Relaxed structures: I-42d CuAlS2(101) on Pca21 HfO2(210)

2 cells of CuAlS2(101) on 1 of HfO2(210), with [010] along [001]; the film is strained by −3.4% and −4.5% in the plane and +4.1% along its normal. The learned potential PET-MAD placed the film on the substrate, for up to three pairs of terminations. DFT then relaxed up to 6 Å on each side of the interface, with the rest of the substrate held and the rest of the film rigid, and the same atoms of each slab alone.

The strained slab of I-42d CuAlS2(101) alone (16 Al, 16 Cu and 32 S atoms), relaxed in r2SCAN+rVV10:
64
Lattice="5.0371 0 0 0 11.3077 0 0 0 32" pbc="T T F"
S 1.575 2.914 6.645
S 4.095 8.568 6.646
S 4.176 5.077 7.639
S 1.658 10.732 7.64
Al 0.668 1.347 7.787
Al 3.188 7 7.788
Al 2.8 3.512 8.378
Al 0.282 9.165 8.379
S 4.014 1.746 9.132
S 1.495 7.399 9.132
Cu 0.12 5.65 9.597
Cu 2.64 11.303 9.599
S 1.599 4.005 10.248
S 4.117 9.658 10.248
Cu 0.301 2.265 10.887
Cu 2.82 7.918 10.887
S 1.587 0.519 11.556
S 4.105 6.172 11.556
Al 2.795 4.452 12.092
Al 0.277 10.106 12.092
S 4.094 2.752 12.737
S 1.575 8.406 12.737
Al 2.808 1.05 13.369
Al 0.289 6.703 13.369
S 1.596 4.994 13.916
S 4.114 10.648 13.916
Cu 0.245 3.308 14.594
Cu 2.764 8.962 14.594
S 1.608 1.601 15.188
S 4.127 7.255 15.188
Cu 2.759 5.551 15.788
Cu 0.241 11.205 15.788
S 4.114 3.866 16.459
S 1.595 9.52 16.459
Al 2.808 2.154 17.007
Al 0.289 7.808 17.007
S 4.094 0.454 17.642
S 1.575 6.107 17.642
Al 0.289 4.404 18.274
Al 2.808 10.058 18.274
S 1.596 2.695 18.821
S 4.114 8.349 18.821
Cu 0.245 1.009 19.499
Cu 2.764 6.663 19.499
S 4.127 4.956 20.093
S 1.608 10.61 20.093
Cu 2.797 3.213 20.667
Cu 0.278 8.867 20.667
S 4.135 1.522 21.379
S 1.617 7.176 21.379
Al 0.322 5.454 21.901
Al 2.84 11.108 21.901
S 1.566 3.694 22.508
S 4.084 9.348 22.508
Al 0.225 2.054 23.306
Al 2.743 7.708 23.306
S 1.501 0.21 23.671
S 4.02 5.864 23.671
Cu 3.135 3.813 24.074
Cu 0.617 9.467 24.074
Cu 2.986 1.315 24.704
Cu 0.467 6.969 24.704
S 4.511 2.625 25.333
S 1.992 8.279 25.333

The interface (16 Al, 16 Cu, 32 Hf, 64 O and 32 S atoms), relaxed in r2SCAN+rVV10:
160
Lattice="5.0371 0 0 0 11.3077 0 0 0 51.2" pbc="T T F"
O 1.145 0.818 6.55
O 0.89 6.325 6.551
Hf 0.137 10.591 7.221
O 1.354 8.991 7.334
Hf 2.059 5.002 7.377
O 0.923 3.382 7.518
O 3.919 8.879 7.491
O 3.427 3.358 7.597
O 3.421 0.025 7.908
Hf 2.258 1.742 7.941
Hf 0.121 7.396 8.06
O 3.447 6.15 8.265
Hf 2.619 9.496 8.927
O 0.901 10.839 9.029
O 0.978 5.498 9.07
Hf 4.829 3.634 9.213
O 1.148 2.039 9.641
O 3.681 1.97 9.84
O 1.318 8.009 9.764
O 3.848 7.971 9.951
O 3.191 4.414 10.258
Hf 2.591 6.344 10.288
Hf 4.982 0.486 10.611
O 3.268 10.613 10.563
Hf 2.443 2.752 11.346
O 0.644 3.852 11.278
Hf 0.015 8.207 11.631
O 0.719 10.094 11.639
O 1.261 6.49 11.946
O 1.261 1.196 12.134
O 3.779 6.416 12.088
O 3.779 1.123 12.275
O 3.213 8.821 12.555
Hf 2.522 10.729 12.579
O 3.213 3.809 12.889
Hf 0.003 4.918 12.882
O 0.694 8.252 13.649
Hf 2.522 7.142 13.656
Hf 0.003 1.331 13.958
O 0.694 3.239 13.983
O 1.261 10.938 14.262
O 1.261 5.644 14.45
O 3.779 10.864 14.404
O 3.779 5.571 14.591
O 3.213 1.961 14.871
Hf 2.522 3.869 14.895
O 3.213 8.257 15.205
Hf 0.003 9.366 15.198
Hf 2.522 0.283 15.972
O 0.694 1.392 15.965
Hf 0.003 5.779 16.274
O 0.694 7.687 16.299
O 1.261 4.078 16.578
O 3.779 4.004 16.72
O 1.261 10.092 16.766
O 3.779 10.018 16.907
O 3.213 6.409 17.187
Hf 2.522 8.317 17.212
O 3.213 1.397 17.521
Hf 0.003 2.506 17.514
Hf 2.522 4.73 18.288
O 0.694 5.839 18.281
O 0.694 0.827 18.615
Hf 0.003 10.227 18.59
O 1.261 8.525 18.895
O 3.779 8.452 19.036
O 1.261 3.232 19.082
O 3.776 3.136 19.278
O 3.251 10.865 19.547
Hf 2.519 1.447 19.553
Hf 4.988 6.91 19.816
O 3.173 5.791 19.873
Hf 2.506 9.175 20.597
O 0.772 10.339 20.61
Hf 0.031 3.322 20.929
O 0.668 5.227 20.91
O 1.302 1.713 21.202
O 1.192 7.685 21.32
O 3.814 1.589 21.455
O 3.702 7.593 21.491
Hf 2.361 5.973 21.915
O 3.431 4.112 22.116
Hf 0.079 0.102 22.213
O 3.456 10.077 22.21
O 0.819 3.448 22.987
Hf 2.588 2.291 23.081
Hf 4.848 7.883 23.158
O 0.951 9.583 23.283
O 0.937 6.252 23.485
O 1.441 0.73 23.558
O 3.468 6.268 23.594
O 3.931 0.64 23.967
Hf 4.594 4.684 23.985
Hf 2.628 10.354 24.122
O 3.247 3.305 24.655
O 3.728 8.753 24.658
Cu 4.944 0.787 25.661
Cu 3.651 7.454 26.06
S 4.511 5.431 26.412
S 1.671 10.889 26.423
Cu 3.15 3.656 26.793
Cu 0.584 9.168 27.32
S 4.295 1.841 27.547
S 1.96 7.481 27.617
Al 2.948 0.164 28.157
Al 0.65 5.776 28.222
S 1.877 3.996 28.695
S 4.241 9.789 28.891
Al 0.492 2.374 29.379
Al 3.075 8.002 29.49
S 1.801 0.684 30.005
S 4.39 6.278 29.995
Cu 3.004 4.569 30.604
Cu 0.531 10.255 30.667
S 4.365 2.864 31.245
S 1.831 8.508 31.277
Cu 3.017 1.116 31.857
Cu 0.499 6.769 31.857
S 1.853 5.084 32.528
S 4.372 10.738 32.528
Al 0.547 3.372 33.075
Al 3.066 9.026 33.075
S 1.834 1.672 33.71
S 4.352 7.325 33.71
Al 3.066 5.623 34.342
Al 0.547 11.276 34.342
S 4.373 3.913 34.89
S 1.854 9.567 34.89
Cu 3.022 2.227 35.567
Cu 0.503 7.881 35.567
S 4.385 0.52 36.161
S 1.866 6.174 36.161
Cu 0.499 4.471 36.761
Cu 3.017 10.124 36.761
S 1.853 2.785 37.432
S 4.372 8.439 37.432
Al 0.547 1.073 37.98
Al 3.066 6.727 37.98
S 4.352 5.027 38.615
S 1.834 10.68 38.615
Al 3.066 3.324 39.247
Al 0.547 8.977 39.247
S 4.363 1.6 39.787
S 1.844 7.254 39.787
Cu 0.581 5.506 40.471
Cu 3.1 11.159 40.471
S 1.855 3.751 41.084
S 4.373 9.405 41.084
Cu 0.35 2.117 41.752
Cu 2.869 7.771 41.752
S 1.751 0.378 42.204
S 4.27 6.032 42.204
Al 3.065 4.259 42.951
Al 0.546 9.913 42.951
Al 3.466 0.767 43.52
Al 0.948 6.42 43.52
S 4.435 2.696 43.712
S 1.917 8.35 43.712
S 1.838 4.858 44.679
S 4.356 10.511 44.679

The strained slab of I-42d CuAlS2(101) alone (16 Al, 16 Cu and 32 S atoms), relaxed in r2SCAN+rVV10:
64
Lattice="5.0371 0 0 0 11.3077 0 0 0 32" pbc="T T F"
S 4.78 5.106 6.663
S 2.262 10.76 6.663
Cu 0.732 0.774 7.252
Cu 3.251 6.428 7.252
Cu 3.373 3.927 7.912
Cu 0.855 9.581 7.912
S 4.297 1.878 8.319
S 1.779 7.532 8.319
Al 2.999 0.049 8.69
Al 0.481 5.702 8.69
S 1.819 4.063 9.484
S 4.337 9.717 9.484
Al 0.577 2.306 10.114
Al 3.095 7.96 10.114
S 1.894 0.596 10.613
S 4.413 6.25 10.613
Cu 3.078 4.56 11.307
Cu 0.56 10.214 11.307
S 4.391 2.811 11.919
S 1.872 8.465 11.919
Cu 3.051 1.059 12.507
Cu 0.532 6.713 12.507
S 1.887 5.027 13.178
S 4.405 10.681 13.178
Al 0.581 3.315 13.726
Al 3.099 8.969 13.726
S 1.867 1.615 14.36
S 4.386 7.269 14.36
Al 3.1 5.566 14.992
Al 0.581 11.219 14.992
S 4.406 3.856 15.54
S 1.888 9.51 15.54
Cu 3.056 2.17 16.217
Cu 0.537 7.824 16.217
S 4.418 0.464 16.811
S 1.9 6.117 16.811
Cu 0.532 4.414 17.412
Cu 3.051 10.067 17.412
S 1.887 2.728 18.083
S 4.405 8.382 18.083
Al 0.581 1.016 18.63
Al 3.099 6.67 18.63
S 4.386 4.97 19.265
S 1.867 10.623 19.265
Al 3.1 3.267 19.897
Al 0.581 8.921 19.897
S 4.396 1.543 20.437
S 1.878 7.197 20.437
Cu 0.615 5.449 21.121
Cu 3.134 11.103 21.121
S 1.889 3.694 21.734
S 4.407 9.348 21.734
Cu 0.384 2.06 22.402
Cu 2.902 7.714 22.402
S 1.785 0.321 22.854
S 4.304 5.975 22.854
Al 3.098 4.202 23.601
Al 0.58 9.856 23.601
Al 3.5 0.71 24.171
Al 0.981 6.364 24.171
S 4.469 2.639 24.362
S 1.95 8.293 24.362
S 1.871 4.801 25.329
S 4.39 10.455 25.329
